Relaxed point defects in AgCuZnSiTe4 (I-4)

Each is one defect in a periodic cell, named by the atoms that it adds and removes. Nearby atoms may have rearranged, and its site needn't be the most stable one. Unless it was free, the lattice is the bulk crystal's, which may come from another functional.

One Te vacancy (Ag6Cu6Si6Te23Zn6, charge +2), relaxed in r2SCAN:
47
Lattice="3.0358 -9.1074 -6.1222 3.0358 9.1074 -6.1222 9.1074 -3.0358 6.1222" pbc="T T T"
Zn 6.03 -3.075 -9.232
Te 7.66 -1.524 -7.76
Te 4.547 -4.634 -7.655
Te 4.575 1.398 -7.701
Cu 5.852 -0.383 -6.541
Cu 6.049 6.069 -6.12
Cu 5.962 -6.004 -6.05
Ag 9.123 -3.05 -6.03
Ag 3.133 -2.863 -6.042
Te 4.64 4.526 -4.657
Te 4.659 -7.605 -4.576
Te 13.547 -4.603 -4.593
Te 10.883 -1.567 -4.603
Te 7.447 -4.577 -4.532
Te 4.806 -1.325 -4.494
Si 6.074 -9.119 -3.107
Zn 3.04 -6.061 -3.108
Si 6.101 -3.004 -3.065
Zn 2.965 0.045 -3.066
Zn 9.11 -6.096 -3.017
Si 12.186 -3.11 -3.05
Si 5.774 3.384 -2.771
Zn 9.576 -0.428 -2.687
Te 10.639 -10.507 -1.56
Te 7.657 -7.844 -1.556
Te 4.494 -4.373 -1.598
Te 1.547 -1.662 -1.563
Te 10.573 1.704 -1.561
Te 7.64 4.441 -1.553
Te 10.59 -4.405 -1.528
Te 7.583 -1.615 -1.483
Te 4.465 1.72 -1.501
Ag 6.369 -5.841 -0.411
Ag 12.032 -0.07 -0.072
Cu 9.213 -9.123 0.024
Cu 9.035 -3.07 0.041
Ag 6.025 0.069 0.019
Cu 9.06 3.034 0.045
Ag 12.145 6.038 -0.027
Te 10.542 -7.553 1.511
Te 4.404 -1.541 1.503
Te 7.658 -4.588 1.582
Te 10.436 -1.54 1.559
Te 7.706 1.537 1.572
Si 9.136 -6.083 3.035
Zn 6.084 -2.95 3.016
Si 9.104 0.024 3.073

One Te vacancy (Ag6Cu6Si6Te23Zn6, charge -2), loosely relaxed in r2SCAN:
47
Lattice="3.0358 -9.1074 -6.1222 3.0358 9.1074 -6.1222 9.1074 -3.0358 6.1222" pbc="T T T"
Zn 6.023 2.959 -9.243
Zn 6.055 -3.101 -9.103
Te 4.389 1.474 -7.801
Te 7.607 -1.389 -7.674
Te 4.508 -4.672 -7.555
Cu 5.784 -0.152 -6.575
Cu 6.085 -6.046 -6.072
Ag 9.008 -3.132 -6.071
Cu 5.953 5.993 -6.052
Ag 3.153 -2.797 -6.012
Te 10.806 -1.558 -4.669
Te 4.679 -7.622 -4.606
Te 4.821 -1.188 -4.572
Te 13.549 -4.613 -4.534
Te 4.581 4.56 -4.468
Te 7.358 -4.548 -4.449
Si 6.267 2.831 -3.351
Si 6.077 -9.152 -3.123
Zn 9.045 -6.063 -3.109
Si 12.082 -3.116 -3.1
Zn 9.051 6.03 -3.056
Zn 3.168 0.183 -3.032
Si 5.934 -2.968 -2.798
Zn 9.799 -0.281 -2.641
Te 10.639 -10.535 -1.592
Te 7.644 -7.826 -1.577
Te 10.552 -4.45 -1.568
Te 1.687 -1.606 -1.617
Te 7.816 -1.435 -1.589
Te 10.647 1.891 -1.589
Te 7.532 4.446 -1.604
Te 4.603 1.789 -1.543
Te 4.195 -4.849 -1.283
Ag 6.153 -6.16 -0.085
Ag 6.058 0.012 -0.069
Cu 9.204 -9.135 -0.014
Cu 9.075 -2.996 -0.006
Ag 12.034 0.092 -0.008
Cu 9 3.142 0.017
Ag 12.164 5.974 -0.046
Te 10.535 -7.544 1.482
Te 7.69 -4.552 1.505
Te 4.42 -1.581 1.48
Te 10.481 -1.512 1.602
Te 7.701 1.541 1.554
Si 9.221 -5.972 3.008
Si 9.114 0.045 3.075

One Te vacancy (Ag6Cu6Si6Te23Zn6, charge +1, atomic moments summing to 0.6 μB), relaxed in r2SCAN:
47
Lattice="3.0358 -9.1074 -6.1222 3.0358 9.1074 -6.1222 9.1074 -3.0358 6.1222" pbc="T T T"
Zn 6.077 -3.101 -9.228
Te 4.539 -4.638 -7.661
Te 7.65 -1.496 -7.736
Te 4.549 1.419 -7.688
Cu 5.842 -0.344 -6.52
Cu 5.982 -6.012 -6.079
Cu 6.015 6.067 -6.087
Ag 9.104 -3.043 -6.014
Ag 3.128 -2.872 -6.048
Te 4.663 -7.597 -4.578
Te 13.552 -4.614 -4.57
Te 10.858 -1.549 -4.583
Te 4.656 4.527 -4.607
Te 7.433 -4.578 -4.535
Te 4.795 -1.333 -4.489
Si 6.072 -9.122 -3.105
Zn 3.047 -6.063 -3.093
Zn 9.122 -6.102 -3.057
Si 12.187 -3.103 -3.054
Si 6.098 -3.004 -3.056
Si 6.092 3.009 -3.118
Zn 3.005 0.087 -2.997
Zn 9.05 6.087 -3.026
Zn 9.563 -0.396 -2.659
Te 10.62 -10.505 -1.566
Te 7.651 -7.82 -1.56
Te 4.477 -4.353 -1.579
Te 1.548 -1.65 -1.562
Te 10.586 -4.408 -1.536
Te 7.576 -1.616 -1.464
Te 10.577 1.721 -1.542
Te 4.476 1.765 -1.548
Te 7.551 4.451 -1.549
Ag 6.347 -5.833 -0.383
Cu 9.197 -9.117 0.024
Ag 12.063 -0.01 -0.016
Ag 5.97 0.096 -0.023
Cu 9.033 3.096 0.004
Ag 12.131 6.042 -0.023
Cu 9.045 -3.065 0.051
Te 10.537 -7.557 1.521
Te 4.412 -1.542 1.52
Te 7.709 1.534 1.529
Te 7.659 -4.572 1.598
Te 10.445 -1.536 1.57
Si 9.134 -6.073 3.045
Si 9.09 0.027 3.064

One Si vacancy (Ag6Cu6Si5Te24Zn6, charge -4), relaxed in r2SCAN:
47
Lattice="3.0358 -9.1074 -6.1222 3.0358 9.1074 -6.1222 9.1074 -3.0358 6.1222" pbc="T T T"
Zn 6.194 -3.083 -9.351
Si 9.114 -0.026 -9.174
Zn 6.073 3.015 -9.078
Te 4.596 -4.667 -7.69
Te 7.586 -1.412 -7.689
Te 4.574 1.36 -7.568
Cu 6.062 -6.166 -6.158
Ag 9.206 -3.104 -6.198
Ag 3.035 -3.05 -6.123
Cu 6.187 -0.012 -6.074
Cu 12.141 -0.004 -6.124
Ag 9.046 2.919 -6.063
Ag 3.074 3.162 -6.063
Cu 5.964 6.079 -6.08
Te 7.433 -4.577 -4.622
Te 4.684 -1.502 -4.552
Te 10.765 -1.518 -4.559
Te 4.659 -7.57 -4.521
Te 13.522 -4.573 -4.541
Te 7.384 1.517 -4.481
Te 4.759 4.542 -4.5
Zn 9.134 -6.073 -3.158
Zn 9.04 0.075 -3.23
Si 6.062 -3.049 -3.058
Si 12.182 -3.007 -3.057
Si 12.109 3.042 -3.054
Zn 3.085 0.109 -2.912
Zn 9.021 5.98 -2.895
Te 10.617 -10.467 -1.582
Te 7.64 -7.694 -1.581
Te 10.604 -4.408 -1.576
Te 1.536 -1.635 -1.596
Te 7.606 -1.647 -1.566
Te 10.589 1.64 -1.581
Te 4.552 1.733 -1.632
Te 7.564 4.33 -1.642
Te 4.526 -4.403 -1.48
Ag 5.942 0.029 -0.078
Cu 9.098 3.123 -0.068
Cu 9.089 -3.03 0.001
Ag 12.131 6.062 -0.005
Te 7.707 -4.547 1.541
Te 10.478 -1.505 1.545
Te 7.737 1.53 1.461
Te 10.492 -7.624 1.589
Te 4.42 -1.546 1.582
Si 9.118 0.044 3.041

One Si vacancy (Ag6Cu6Si5Te24Zn6, charge -3, atomic moments summing to 0.7 μB), relaxed in r2SCAN:
47
Lattice="3.0358 -9.1074 -6.1222 3.0358 9.1074 -6.1222 9.1074 -3.0358 6.1222" pbc="T T T"
Zn 6.185 -3.079 -9.299
Si 9.117 -0.013 -9.169
Zn 6.071 3.026 -9.095
Te 4.607 -4.684 -7.692
Te 7.604 -1.415 -7.652
Te 4.569 1.35 -7.589
Cu 6.082 -6.19 -6.164
Ag 9.229 -3.132 -6.201
Cu 6.162 -0.022 -6.071
Cu 12.136 -0.007 -6.114
Ag 9.071 2.948 -6.07
Ag 3.08 3.149 -6.075
Cu 5.993 6.077 -6.082
Te 7.435 -4.579 -4.626
Te 4.669 -1.511 -4.551
Te 10.748 -1.517 -4.554
Te 4.659 -7.579 -4.522
Te 13.528 -4.575 -4.536
Te 7.406 1.507 -4.523
Te 4.749 4.555 -4.515
Zn 9.021 0.057 -3.173
Zn 9.126 -6.069 -3.148
Si 6.067 -3.046 -3.065
Si 12.163 -3.022 -3.053
Si 12.115 3.044 -3.053
Zn 3.067 0.103 -2.918
Zn 9.052 6 -2.897
Te 4.562 1.755 -1.7
Te 7.58 4.318 -1.684
Te 10.624 -10.453 -1.571
Te 7.639 -7.696 -1.569
Te 10.598 -4.418 -1.566
Te 1.536 -1.643 -1.577
Te 10.578 1.643 -1.565
Te 4.535 -4.403 -1.492
Te 7.584 -1.642 -1.546
Ag 5.905 0.058 -0.087
Cu 9.095 3.134 -0.061
Ag 12.148 -6.098 -0.012
Cu 9.091 -3.025 -0.001
Ag 12.127 6.064 -0.008
Te 10.476 -1.501 1.54
Te 7.719 1.537 1.461
Te 10.485 -7.621 1.589
Te 7.716 -4.537 1.553
Te 4.422 -1.541 1.596
Si 9.112 0.047 3.028

One interstitial Te atom (Ag6Cu6Si6Te25Zn6, charge -2), loosely relaxed in r2SCAN:
49
Lattice="3.0358 -9.1074 -6.1222 3.0358 9.1074 -6.1222 9.1074 -3.0358 6.1222" pbc="T T T"
Si 8.879 0.194 -9.117
Zn 5.937 -3.13 -9.044
Zn 5.914 3.227 -8.96
Te 4.427 -4.871 -7.789
Te 7.479 -1.358 -7.622
Te 4.492 1.426 -7.562
Cu 6.061 -5.994 -6.207
Ag 3.111 -3.122 -6.181
Cu 12.271 -0.199 -6.153
Ag 9.109 -2.939 -6.09
Cu 6.007 0.013 -6.065
Cu 5.926 5.934 -6.126
Ag 3.653 -9.211 -5.64
Te 7.465 -4.54 -4.609
Te 4.631 -1.518 -4.551
Te 7.444 1.508 -4.574
Te 13.691 -4.47 -4.503
Te 10.805 -1.5 -4.527
Te 4.62 4.56 -4.501
Te 4.654 -7.094 -4.276
Zn 9.122 -6.076 -3.181
Si 6.062 -3.031 -3.087
Zn 2.984 -0.047 -3.052
Zn 9.108 0.014 -3.07
Si 6.058 3.04 -3.055
Si 12.171 -3.037 -3.022
Zn 9.539 5.874 -2.781
Te 1.46 -1.792 -1.655
Te 7.734 -1.75 -1.653
Te 7.751 -7.868 -1.583
Te 10.633 -4.488 -1.57
Te 10.575 1.701 -1.581
Te 7.57 4.565 -1.628
Te 4.536 1.621 -1.547
Te 4.595 -4.366 -1.419
Te 10.969 -10.845 -1.056
Ag 6.668 0.408 -0.392
Cu 9.282 3.398 -0.155
Ag 6.14 -6.244 -0.137
Cu 9.164 -3.139 0.01
Ag 11.998 0.043 0.09
Te 3.51 -0.958 1.036
Te 10.514 -7.684 1.496
Te 7.733 -4.684 1.488
Te 7.934 1.973 1.462
Te 10.468 -1.642 1.586
Te 6.334 -1.09 1.959
Si 9.102 -6.185 2.925
Si 8.666 -0.304 2.943

One interstitial Te atom (Ag6Cu6Si6Te25Zn6, charge -1, atomic moments summing to 0.6 μB), loosely relaxed in r2SCAN:
49
Lattice="3.0358 -9.1074 -6.1222 3.0358 9.1074 -6.1222 9.1074 -3.0358 6.1222" pbc="T T T"
Zn 5.981 -3.065 -9.101
Zn 5.924 3.175 -9.001
Te 4.462 -4.791 -7.802
Te 7.514 -1.329 -7.661
Te 4.499 1.42 -7.571
Cu 6.026 -5.997 -6.21
Ag 3.089 -3.102 -6.177
Ag 9.074 -2.928 -6.081
Cu 12.275 -0.184 -6.128
Cu 6.025 0.01 -6.083
Cu 6.046 5.981 -6.132
Te 7.438 -4.545 -4.612
Te 4.644 -1.518 -4.572
Te 7.446 1.504 -4.57
Te 13.632 -4.462 -4.531
Te 10.779 -1.486 -4.53
Te 4.668 4.615 -4.541
Te 4.607 -7.196 -4.382
Zn 9.106 -6.034 -3.145
Si 6.054 -3.034 -3.091
Zn 2.996 -0.004 -3.106
Si 12.146 2.915 -3.146
Si 6.06 3.06 -3.091
Si 5.896 -8.894 -3.022
Si 12.151 -3.016 -3.026
Zn 9.093 -0.002 -3.044
Zn 9.527 5.708 -2.71
Te 1.547 -1.783 -1.663
Te 7.755 -7.841 -1.571
Te 10.625 -4.462 -1.566
Te 7.672 -1.736 -1.602
Te 4.507 1.68 -1.606
Te 10.576 1.687 -1.556
Te 7.531 4.507 -1.561
Te 4.609 -4.422 -1.463
Te 10.958 -10.812 -1.106
Ag 6.47 0.318 -0.306
Ag 6.151 -6.239 -0.094
Cu 9.238 3.312 -0.103
Cu 9.147 -3.117 0.011
Ag 12.051 0.062 0.091
Ag 0.59 -0.189 0.368
Te 3.718 -0.907 0.996
Te 10.52 -7.666 1.515
Te 7.77 -4.691 1.513
Te 7.84 1.899 1.456
Te 10.457 -1.594 1.553
Te 6.252 -1.187 2.186
Si 8.776 -0.192 2.968

One interstitial Ag atom (Ag7Cu6Si6Te24Zn6, charge +1), relaxed in r2SCAN:
49
Lattice="3.0358 -9.1074 -6.1222 3.0358 9.1074 -6.1222 9.1074 -3.0358 6.1222" pbc="T T T"
Zn 6.099 -2.978 -9.179
Te 7.589 -1.349 -7.665
Te 4.59 1.393 -7.661
Te 4.625 -4.567 -7.593
Ag 9.039 2.995 -6.174
Cu 6.024 6.047 -6.157
Cu 6.041 -6.032 -6.068
Ag 9.077 -3.017 -6.102
Cu 6.071 0.002 -6.123
Cu 12.121 0.01 -6.109
Ag 3.048 3.034 -6.144
Te 4.668 -7.576 -4.581
Te 4.687 -1.492 -4.577
Te 10.749 -1.495 -4.568
Te 7.424 1.506 -4.556
Te 4.67 4.581 -4.567
Te 7.443 -4.551 -4.54
Te 13.491 -4.558 -4.536
Zn 3.04 -6.07 -3.065
Si 6.043 -3.026 -3.062
Zn 9.132 0.051 -3.079
Si 6.047 3.047 -3.068
Zn 8.964 5.902 -3.065
Si 6.065 -9.062 -3.05
Zn 9.097 -6.018 -3.017
Si 12.133 -2.998 -3.038
Zn 3.054 -0.037 -3.05
Si 12.158 3.02 -3.045
Te 4.515 -4.407 -1.556
Te 7.592 -1.603 -1.584
Te 4.459 1.722 -1.565
Te 10.644 -10.439 -1.514
Te 7.626 -7.71 -1.545
Te 10.577 -4.347 -1.513
Te 1.523 -1.639 -1.545
Te 10.611 1.662 -1.537
Te 7.561 4.385 -1.478
Ag 5.995 0.104 -0.075
Ag 12.076 -6.027 0.026
Cu 9.132 3.036 0.005
Ag 12.11 6.044 0.01
Cu 9.047 -2.961 0.054
Te 7.691 -4.62 1.529
Te 4.344 -1.546 1.537
Te 10.48 -7.615 1.564
Te 10.529 -1.481 1.609
Te 7.751 1.575 1.596
Ag 7.419 -1.493 1.661
Si 9.192 0.096 3.156

Te in place of one Ag atom (Ag5Cu6Si6Te25Zn6, charge +3), loosely relaxed in r2SCAN:
48
Lattice="3.0358 -9.1074 -6.1222 3.0358 9.1074 -6.1222 9.1074 -3.0358 6.1222" pbc="T T T"
Si 9.152 -0.07 -9.153
Zn 6.203 -3.128 -9.116
Zn 5.955 3.103 -9.13
Te 4.576 -4.668 -7.654
Te 7.554 -1.369 -7.66
Te 4.586 1.382 -7.651
Cu 6.104 -6.062 -6.193
Ag 9.061 -3.068 -6.141
Cu 6.058 -0.01 -6.101
Cu 12.047 0.05 -6.052
Ag 9.11 3 -6.099
Cu 6.139 5.975 -6.055
Te 3.037 9.018 -6.062
Te 7.421 -4.574 -4.573
Te 4.665 -1.514 -4.592
Te 10.695 -1.515 -4.586
Te 7.448 1.484 -4.569
Te 4.694 4.516 -4.579
Te 4.809 -7.435 -4.485
Te 13.384 -4.714 -4.434
Zn 9.129 -6.029 -3.107
Si 6.057 -3.016 -3.065
Zn 9.078 0.009 -3.058
Zn 3.12 0.102 -3.123
Si 6.111 3.036 -3.071
Si 12.095 3.011 -3.084
Zn 9.072 6.011 -3.115
Si 12.079 -2.942 -3.013
Te 10.436 -10.303 -1.634
Te 7.622 -7.697 -1.597
Te 4.551 -4.463 -1.564
Te 10.595 -4.405 -1.553
Te 1.753 -1.803 -1.632
Te 7.615 -1.668 -1.551
Te 4.583 1.662 -1.556
Te 10.622 1.629 -1.546
Te 7.607 4.444 -1.549
Cu 9.101 3.022 -0.081
Ag 12.119 -6.071 -0.019
Cu 9.093 -3.04 -0.004
Ag 6.092 -0.008 -0.028
Ag 12.125 -0.034 0.01
Te 10.462 -7.586 1.534
Te 7.731 -4.539 1.537
Te 4.439 -1.534 1.518
Te 7.724 1.556 1.515
Te 10.457 -1.548 1.559
Si 9.147 0.065 3.02

Te in place of one Ag atom (Ag5Cu6Si6Te25Zn6, charge +1), loosely relaxed in r2SCAN:
48
Lattice="3.0358 -9.1074 -6.1222 3.0358 9.1074 -6.1222 9.1074 -3.0358 6.1222" pbc="T T T"
Zn 6.221 -3.169 -9.114
Si 9.23 -0.113 -9.123
Zn 5.971 3.085 -9.055
Te 4.581 -4.717 -7.674
Te 7.596 -1.411 -7.658
Te 4.579 1.319 -7.625
Cu 6.126 -6.08 -6.18
Ag 9.015 3.046 -6.192
Ag 9.116 -3.107 -6.141
Cu 6.088 -0.052 -6.096
Cu 12.102 -0.027 -6.106
Ag 3.046 3.029 -6.142
Te 14.815 -2.443 -5.497
Te 7.462 -4.581 -4.559
Te 10.754 -1.562 -4.59
Te 4.679 -1.539 -4.585
Te 7.467 1.471 -4.588
Te 4.733 4.551 -4.624
Te 13.463 -4.693 -4.44
Te 4.939 -7.371 -4.279
Zn 9.127 -6.091 -3.069
Si 6.075 -3.023 -3.06
Zn 3.01 -0.079 -3.062
Zn 9.122 -0.017 -3.076
Si 6.087 3.003 -3.1
Si 12.085 -3.044 -2.995
Te 10.424 -10.357 -1.836
Te 1.396 -1.594 -1.59
Te 7.626 -1.647 -1.557
Te 4.544 1.621 -1.599
Te 10.658 1.627 -1.615
Te 7.626 4.408 -1.604
Te 7.612 -7.71 -1.515
Te 10.571 -4.449 -1.511
Te 4.491 -4.328 -1.532
Cu 2.932 -2.932 -0.083
Cu 9.169 3.04 -0.116
Ag 12.135 -6.109 -0.001
Cu 9.088 -3.029 -0.004
Ag 6.094 0.024 -0.007
Te 10.506 -7.681 1.517
Te 7.75 -4.629 1.455
Te 4.436 -1.573 1.486
Te 10.513 -1.557 1.51
Te 7.781 1.592 1.486
Zn 6.078 -3.184 2.899
Si 9.163 -6.098 2.994
Si 9.16 0.013 2.957

Te in place of one Cu atom (Ag6Cu5Si6Te25Zn6, charge +3), loosely relaxed in r2SCAN:
48
Lattice="3.0358 -9.1074 -6.1222 3.0358 9.1074 -6.1222 9.1074 -3.0358 6.1222" pbc="T T T"
Zn 5.967 -3.147 -9.338
Te 7.77 -1.559 -7.983
Te 4.419 1.594 -7.939
Te 4.591 -4.671 -7.682
Cu 6.055 -6.037 -6.12
Ag 9.075 -3.052 -6.071
Te 5.997 -0.071 -6.134
Ag 9.135 2.967 -6.119
Cu 6.102 6.034 -6.123
Te 4.681 -7.582 -4.65
Te 7.435 -4.573 -4.554
Te 13.522 -4.568 -4.645
Te 10.747 -1.482 -4.627
Te 4.699 4.525 -4.635
Te 7.627 1.622 -4.279
Te 4.444 -1.66 -4.24
Si 6.188 -9.02 -3.197
Zn 3.179 -5.943 -3.212
Si 12.067 -3.103 -3.174
Zn 9.131 -6.048 -3.058
Si 5.999 3.119 -2.96
Si 6.157 -3.102 -2.942
Zn 9.234 -0.14 -2.915
Zn 2.869 0.16 -2.883
Te 10.613 -10.482 -1.564
Te 7.641 -7.715 -1.57
Te 4.569 -4.465 -1.502
Te 10.603 -4.391 -1.543
Te 1.536 -1.714 -1.507
Te 7.631 -1.664 -1.461
Te 4.535 1.678 -1.477
Te 10.608 1.691 -1.532
Te 7.617 4.451 -1.53
Ag 12.132 -6.079 -0.062
Cu 9.111 -9.112 -0.046
Cu 9.116 -3.063 0.042
Ag 6.091 0.016 0.009
Ag 12.067 -0.01 0.031
Cu 9.078 3.038 -0.002
Te 10.463 -7.606 1.509
Te 7.723 -4.556 1.549
Te 4.457 -1.561 1.506
Te 10.44 -1.52 1.582
Te 7.705 1.565 1.553
Si 9.113 -6.074 3.047
Zn 6.108 -3.023 3.055
Si 9.079 0.045 3.064
Ag 9.105 -3.048 6.058

Te in place of one Cu atom (Ag6Cu5Si6Te25Zn6, charge +1), loosely relaxed in r2SCAN:
48
Lattice="3.0358 -9.1074 -6.1222 3.0358 9.1074 -6.1222 9.1074 -3.0358 6.1222" pbc="T T T"
Zn 5.932 -3.197 -9.47
Te 7.838 -1.614 -8.239
Te 4.463 1.567 -8.035
Te 4.591 -4.639 -7.694
Te 5.677 -0.624 -6.799
Ag 3.041 -9.08 -6.135
Cu 6.073 -5.96 -6.092
Ag 9 -2.948 -6.128
Cu 6.12 6.014 -6.096
Ag 9.051 2.815 -5.867
Te 13.468 -4.51 -4.651
Te 4.718 -7.526 -4.631
Te 10.635 -1.388 -4.638
Te 4.729 4.447 -4.641
Te 7.441 -4.493 -4.52
Te 7.29 1.407 -4.371
Te 4.481 -1.669 -4.172
Si 6.282 -8.952 -3.203
Zn 3.249 -5.83 -3.186
Si 11.989 -3.009 -3.218
Zn 9.145 -5.987 -3.06
Zn 9.082 0.074 -2.983
Si 12.163 3.047 -2.992
Si 6.122 3.092 -2.957
Si 6.134 -3.049 -2.871
Zn 3.001 0.134 -2.829
Te 10.622 -10.453 -1.535
Te 7.654 -7.621 -1.533
Te 10.63 -4.365 -1.533
Te 10.647 1.642 -1.483
Te 7.63 4.511 -1.471
Te 4.652 -4.509 -1.383
Te 1.561 -1.678 -1.441
Te 7.698 -1.658 -1.441
Te 4.571 1.756 -1.424
Cu 9.098 -9.082 -0.03
Ag 12.13 -6.079 -0.015
Ag 12.129 -0.134 0.023
Ag 6.131 0.024 -0.016
Cu 9.095 3.03 -0.021
Cu 9.115 -3.097 0.101
Te 4.511 -1.544 1.498
Te 10.459 -7.581 1.559
Te 7.711 -4.598 1.603
Te 10.477 -1.57 1.641
Te 7.729 1.571 1.572
Zn 6.121 -3.024 3.094
Si 9.104 0.038 3.077

Te in place of one Cu atom (Ag6Cu5Si6Te25Zn6, charge +2, atomic moments summing to 0.7 μB), loosely relaxed in r2SCAN:
48
Lattice="3.0358 -9.1074 -6.1222 3.0358 9.1074 -6.1222 9.1074 -3.0358 6.1222" pbc="T T T"
Zn 5.98 -3.161 -9.398
Te 7.856 -1.573 -8.082
Te 4.467 1.584 -7.951
Te 4.594 -4.65 -7.689
Te 5.519 -0.725 -6.697
Cu 6.076 -5.975 -6.097
Ag 9.103 -3.032 -6.107
Cu 6.12 6.043 -6.099
Ag 9.045 2.85 -5.915
Te 4.718 -7.54 -4.634
Te 13.491 -4.522 -4.628
Te 10.696 -1.404 -4.64
Te 4.725 4.49 -4.642
Te 7.47 -4.523 -4.535
Te 7.29 1.386 -4.478
Te 4.434 -1.718 -4.108
Si 6.263 -8.951 -3.187
Zn 3.253 -5.874 -3.175
Si 12.028 -3.009 -3.195
Zn 9.17 -6.013 -3.062
Zn 9.089 0.062 -3.045
Si 12.17 3.044 -3.016
Si 6.101 3.062 -3.021
Si 6.19 -3.081 -2.881
Zn 2.934 0.163 -2.798
Te 10.616 -10.447 -1.543
Te 7.651 -7.613 -1.541
Te 10.598 -4.336 -1.534
Te 7.69 -1.623 -1.456
Te 10.63 1.644 -1.529
Te 4.572 1.749 -1.451
Te 7.648 4.454 -1.536
Te 4.642 -4.478 -1.408
Te 1.536 -1.678 -1.439
Ag 12.148 -6.024 -0.054
Ag 12.132 -12.108 -0.014
Cu 9.109 -9.047 -0.035
Ag 12.1 -0.065 0.034
Ag 6.106 0.03 -0.001
Cu 9.11 3.033 -0.02
Cu 9.085 -3.06 0.098
Te 10.496 -7.583 1.546
Te 4.492 -1.542 1.523
Te 7.715 -4.601 1.58
Te 10.469 -1.553 1.627
Te 7.736 1.569 1.561
Zn 6.137 -3.027 3.081
Si 9.101 0.04 3.074

Ag in place of one Te atom (Ag7Cu6Si6Te23Zn6, charge +1), loosely relaxed in r2SCAN:
48
Lattice="3.0358 -9.1074 -6.1222 3.0358 9.1074 -6.1222 9.1074 -3.0358 6.1222" pbc="T T T"
Zn 6.104 -3.102 -9.189
Te 7.66 -1.459 -7.689
Te 4.546 1.421 -7.671
Te 4.529 -4.636 -7.649
Cu 5.901 -0.27 -6.405
Cu 5.961 -6.009 -6.06
Ag 9.136 -3.103 -6.058
Ag 3.064 -2.888 -6.112
Ag 3.015 3.039 -6.073
Cu 6.022 6.065 -6.059
Te 4.648 -7.589 -4.557
Te 10.82 -1.523 -4.611
Te 7.429 -4.584 -4.542
Te 13.537 -4.607 -4.542
Te 4.739 -1.362 -4.464
Te 4.732 4.498 -4.539
Ag 6.873 0.685 -3.991
Si 6.072 -9.1 -3.08
Zn 3.044 -6.062 -3.072
Zn 9.119 -6.097 -3.059
Si 6.175 2.893 -3.115
Si 12.164 -3.069 -3.048
Si 6.095 -3.05 -3.036
Zn 9.343 -0.142 -2.961
Zn 9.034 6.077 -3.004
Zn 2.947 0.125 -2.927
Te 10.606 -10.496 -1.547
Te 7.636 -7.786 -1.538
Te 4.475 -4.367 -1.543
Te 10.559 -4.372 -1.549
Te 1.521 -1.664 -1.526
Te 7.589 -1.59 -1.536
Te 10.605 1.663 -1.548
Te 4.458 1.771 -1.497
Te 7.579 4.385 -1.547
Ag 6.232 -5.937 -0.243
Cu 9.186 -9.096 0.034
Ag 5.977 0.064 -0.024
Cu 9.094 3.041 0.001
Ag 12.108 6.049 0.005
Cu 9.048 -3.045 0.065
Te 10.543 -7.546 1.537
Te 7.7 1.532 1.536
Te 7.636 -4.56 1.602
Te 4.406 -1.536 1.554
Te 10.437 -1.516 1.58
Si 9.115 -6.066 3.055
Si 9.073 0.034 3.08

Ag in place of one Te atom (Ag7Cu6Si6Te23Zn6, charge -1), relaxed in r2SCAN:
48
Lattice="3.0358 -9.1074 -6.1222 3.0358 9.1074 -6.1222 9.1074 -3.0358 6.1222" pbc="T T T"
Zn 6.096 -3.062 -9.271
Te 7.725 -1.519 -7.765
Te 4.524 -4.583 -7.671
Te 4.621 1.454 -7.715
Cu 5.994 -0.261 -6.532
Ag 9.263 -3.082 -6.063
Ag 3.12 -2.772 -6.081
Cu 5.936 -5.938 -6.014
Ag 3.029 2.957 -6.047
Ag 9.229 2.012 -5.256
Te 13.551 -4.617 -4.624
Te 7.422 -4.447 -4.568
Te 10.933 -1.498 -4.62
Te 4.669 4.573 -4.614
Te 4.641 -7.565 -4.549
Te 4.814 -1.205 -4.482
Ag 6.929 0.91 -4.313
Zn 9.208 0.172 -3.42
Si 6.011 2.882 -3.178
Si 6.116 -9.081 -3.1
Zn 9.089 -5.992 -3.078
Si 12.239 -3.035 -3.119
Zn 9.053 6.007 -3.084
Zn 3.156 -5.929 -3.024
Si 6.123 -2.901 -2.998
Zn 2.983 0.188 -2.931
Te 10.571 -10.47 -1.596
Te 10.608 -4.308 -1.589
Te 1.576 -1.638 -1.566
Te 7.721 -1.477 -1.622
Te 10.687 1.605 -1.582
Te 7.573 4.34 -1.621
Te 7.551 -7.619 -1.55
Te 4.731 -4.403 -1.47
Te 4.407 1.809 -1.414
Cu 9.163 -8.975 -0.055
Ag 6.028 0.042 -0.081
Cu 9.122 2.99 -0.09
Cu 3.071 -3.084 -0.044
Cu 8.982 -3.037 0.004
Te 10.595 -7.499 1.531
Te 7.609 -4.68 1.466
Te 4.427 -1.522 1.507
Te 7.678 1.582 1.524
Te 10.383 -1.53 1.577
Si 9.124 -6.036 3.053
Si 9.057 0.074 3.062
Ag 9.094 -3.024 6.069

Ag in place of one Te atom (Ag7Cu6Si6Te23Zn6, charge -3), relaxed in r2SCAN:
48
Lattice="3.0358 -9.1074 -6.1222 3.0358 9.1074 -6.1222 9.1074 -3.0358 6.1222" pbc="T T T"
Zn 6.003 -3.019 -9.189
Te 7.709 -1.479 -7.761
Te 4.487 1.464 -7.815
Te 4.498 -4.582 -7.585
Cu 5.956 -0.154 -6.662
Cu 6.125 5.838 -6.067
Ag 9.169 -3.096 -6.038
Ag 3.16 -2.644 -6.044
Cu 5.959 -5.919 -5.926
Ag 9.009 2.197 -5.524
Te 10.868 -1.447 -4.671
Te 13.528 -4.588 -4.64
Te 4.867 -1.019 -4.564
Te 4.662 -7.604 -4.516
Ag 6.812 1.08 -4.477
Te 4.527 4.598 -4.5
Te 7.39 -4.428 -4.445
Zn 9.13 0.405 -3.595
Si 12.126 -3.018 -3.183
Si 6.178 -9.123 -3.115
Zn 9.065 -6.004 -3.143
Si 5.949 2.906 -3.133
Zn 9.11 5.955 -3.099
Zn 3.097 0.212 -3.002
Zn 3.154 -6.007 -2.922
Si 5.931 -2.893 -2.765
Te 7.829 -1.38 -1.701
Te 10.675 1.677 -1.651
Te 10.673 -10.556 -1.59
Te 7.689 -7.726 -1.571
Te 10.577 -4.335 -1.627
Te 1.76 -1.723 -1.588
Te 7.549 4.377 -1.611
Te 4.409 1.807 -1.341
Te 4.597 -5.012 -1.022
Ag 0.134 -0.109 -0.077
Ag 6.077 -0.021 -0.116
Cu 9.107 3.013 -0.095
Cu 9.306 -9.056 -0.03
Cu 9 -2.969 -0.043
Ag 12.089 -0.005 0.012
Te 7.709 -4.67 1.45
Te 10.691 -7.5 1.541
Te 4.476 -1.605 1.48
Te 7.712 1.551 1.528
Te 10.43 -1.516 1.589
Si 9.21 -6.024 3.045
Si 9.1 0.066 3.075
